Relaxed structures: P-6m2 MoP(10-10) on Fm-3m ZrN(100)

1 cell of MoP(10-10) on 1 of ZrN(100), with [1-210] along [011]; the film is strained by +1.8% and +0.3% in the plane and −0.8% along its normal. The learned potential PET-MAD placed the film on the substrate, for up to three pairs of terminations. DFT then relaxed up to 6 Å on each side of the interface, with the rest of the substrate held and the rest of the film rigid, and the same atoms of each slab alone.

The interface (5 Mo, 6 N, 5 P and 6 Zr atoms), relaxed in r2SCAN+rVV10:
22
Lattice="3.2387 0 0 0 3.2387 0 0 0 40.32" pbc="T T F"
N 0.004 0.001 7.257
Zr 1.621 1.62 7.461
N 1.621 1.619 9.612
Zr 3.238 3.237 9.645
N 0 0 11.922
Zr 1.619 1.619 11.922
Zr 0 0 14.212
N 1.619 1.619 14.212
N 0 0 16.579
Zr 1.619 1.619 16.577
N 1.62 1.62 18.662
Zr 0.001 0.001 19.15
P 1.62 0.001 21.272
Mo 0.001 1.62 22.26
P 0.001 0.001 24.081
Mo 1.62 1.62 24.99
P 1.621 0 26.842
Mo 0.001 1.621 27.762
P 0 0.003 29.62
Mo 1.618 1.624 30.528
P 1.618 0.006 32.432
Mo 3.236 1.626 33.101

The strained slab of P-6m2 MoP(10-10) alone (5 Mo and 5 P atoms), relaxed in r2SCAN+rVV10:
10
Lattice="3.2387 0 0 0 3.2387 0 0 0 25.6" pbc="T T F"
P 1.625 0 6.845
Mo 0.006 1.62 7.879
P 0.006 0 9.671
Mo 1.625 1.62 10.596
P 1.626 0 12.441
Mo 0.006 1.621 13.361
P 0.005 0.003 15.219
Mo 1.623 1.624 16.127
P 1.623 0.006 18.032
Mo 0.002 1.626 18.7
